Relaxed structures from a DFT study of WI3 adsorbed on Si-terminated tetragonal WSi2(112)

They can include metastable forms and reference structures, such as a clean host or a free molecule. Learned potentials proposed many of the starting structures, and made any amorphous part.

A slab (I3Si60W25), relaxed in rev-vdW-DF2 with the first 48 atoms held:
88
Lattice="12.8777 0 0 -3.2607 9.6582 0 0 0 25" pbc="T T F"
Si 3.079 3.092 6
Si 9.518 3.092 6
Si -0.154 6.311 6
Si 6.285 6.311 6
Si 3.051 9.531 6
Si 9.49 9.531 6
Si 5.51 2.3 6.67
Si 11.949 2.3 6.67
Si 2.276 5.519 6.67
Si 8.715 5.519 6.67
Si -0.957 8.739 6.67
Si 5.482 8.739 6.67
W 1.479 1.485 7.322
W 7.918 1.485 7.322
W 4.685 4.705 7.322
W 11.124 4.705 7.322
W 1.451 7.924 7.322
W 7.89 7.924 7.322
Si 3.887 0.671 7.973
Si 10.326 0.671 7.973
Si 0.654 3.89 7.973
Si 7.093 3.89 7.973
Si 3.86 7.109 7.973
Si 10.299 7.109 7.973
Si 3.085 3.098 8.643
Si 9.524 3.098 8.643
Si -0.148 6.317 8.643
Si 6.29 6.317 8.643
Si 3.057 9.537 8.643
Si 9.496 9.537 8.643
W 5.493 2.283 9.294
W 11.932 2.283 9.294
W 2.26 5.503 9.294
W 8.699 5.503 9.294
W -0.973 8.722 9.294
W 5.465 8.722 9.294
Si 1.462 1.468 9.946
Si 7.901 1.468 9.946
Si 4.668 4.688 9.946
Si 11.107 4.688 9.946
Si 1.435 7.907 9.946
Si 7.874 7.907 9.946
Si 3.893 0.676 10.616
Si 10.332 0.676 10.616
Si 0.66 3.896 10.616
Si 7.099 3.896 10.616
Si 3.866 7.115 10.616
Si 10.304 7.115 10.616
W 3.087 3.086 11.258
W 9.515 3.088 11.265
W -0.169 6.295 11.263
W 6.292 6.315 11.279
W 3.048 9.53 11.268
W 9.485 9.544 11.267
Si 5.502 2.301 11.872
Si 11.959 2.29 11.872
Si 2.277 5.503 11.874
Si 8.71 5.519 11.873
Si -0.979 8.749 11.878
Si 5.473 8.741 11.871
Si 11.11 4.686 12.587
Si 7.904 1.457 12.748
Si 1.447 1.46 12.843
Si 4.652 4.67 12.801
Si 1.42 7.891 12.76
Si 7.883 7.89 12.79
W 3.919 0.698 13.18
W 10.353 0.696 13.184
W 0.695 3.923 13.184
W 7.122 3.924 13.185
W 3.874 7.145 13.177
W 10.335 7.139 13.181
Si 3.074 3.072 13.885
Si 9.502 3.066 13.919
Si -0.179 6.259 13.933
Si 6.264 6.272 13.889
Si 3.052 9.493 13.884
Si 9.481 9.494 13.894
Si 5.7 2.236 14.363
Si 11.905 2.4 14.447
Si 8.841 5.463 14.45
Si 2.313 5.587 14.382
Si -0.744 8.651 14.383
Si 5.642 8.698 14.359
W 11.145 4.716 15.114
I -0.182 6.405 16.892
I 11.889 2.538 17.03
I 8.924 5.372 17.033

A slab (I3Si60W25), relaxed in rev-vdW-DF2 with the first 48 atoms held:
88
Lattice="12.8777 0 0 -3.2607 9.6582 0 0 0 25" pbc="T T F"
Si 3.079 3.092 6
Si 9.518 3.092 6
Si -0.154 6.311 6
Si 6.285 6.311 6
Si 3.051 9.531 6
Si 9.49 9.531 6
Si 5.51 2.3 6.67
Si 11.949 2.3 6.67
Si 2.276 5.519 6.67
Si 8.715 5.519 6.67
Si -0.957 8.739 6.67
Si 5.482 8.739 6.67
W 1.479 1.485 7.322
W 7.918 1.485 7.322
W 4.685 4.705 7.322
W 11.124 4.705 7.322
W 1.451 7.924 7.322
W 7.89 7.924 7.322
Si 3.887 0.671 7.973
Si 10.326 0.671 7.973
Si 0.654 3.89 7.973
Si 7.093 3.89 7.973
Si 3.86 7.109 7.973
Si 10.299 7.109 7.973
Si 3.085 3.098 8.643
Si 9.524 3.098 8.643
Si -0.148 6.317 8.643
Si 6.29 6.317 8.643
Si 3.057 9.537 8.643
Si 9.496 9.537 8.643
W 5.493 2.283 9.294
W 11.932 2.283 9.294
W 2.26 5.503 9.294
W 8.699 5.503 9.294
W -0.973 8.722 9.294
W 5.465 8.722 9.294
Si 1.462 1.468 9.946
Si 7.901 1.468 9.946
Si 4.668 4.688 9.946
Si 11.107 4.688 9.946
Si 1.435 7.907 9.946
Si 7.874 7.907 9.946
Si 3.893 0.676 10.616
Si 10.332 0.676 10.616
Si 0.66 3.896 10.616
Si 7.099 3.896 10.616
Si 3.866 7.115 10.616
Si 10.304 7.115 10.616
W 3.078 3.09 11.27
W 9.514 3.081 11.255
W -0.154 6.281 11.3
W 6.284 6.312 11.299
W 3.045 9.523 11.271
W 9.48 9.556 11.275
Si 5.494 2.293 11.877
Si 11.951 2.284 11.878
Si 2.253 5.509 11.886
Si 8.708 5.508 11.879
Si 5.476 8.736 11.868
Si -0.976 8.751 11.889
Si 11.079 4.694 12.589
Si 7.893 1.445 12.707
Si 4.69 4.692 12.726
Si 1.449 7.906 12.737
Si 1.451 1.461 12.826
Si 7.888 7.904 12.776
W 10.332 7.126 13.143
W 3.919 0.698 13.19
W 10.33 0.697 13.184
W 7.117 3.91 13.174
W 3.894 7.158 13.178
W 0.68 3.909 13.293
Si 3.126 3.056 13.853
Si 6.291 6.299 13.916
Si 3.041 9.479 13.899
Si 9.519 9.49 13.905
Si 9.401 3.05 13.995
Si -0.163 6.301 13.96
Si 5.776 2.173 14.375
Si 11.762 2.405 14.364
Si 2.547 5.444 14.374
Si 8.791 5.515 14.384
Si 5.584 8.753 14.363
Si -0.722 8.61 14.451
W 11.086 4.743 15.112
I 0.658 3.627 16.325
I -1.434 7.006 16.905
I 9.524 3.392 17.077
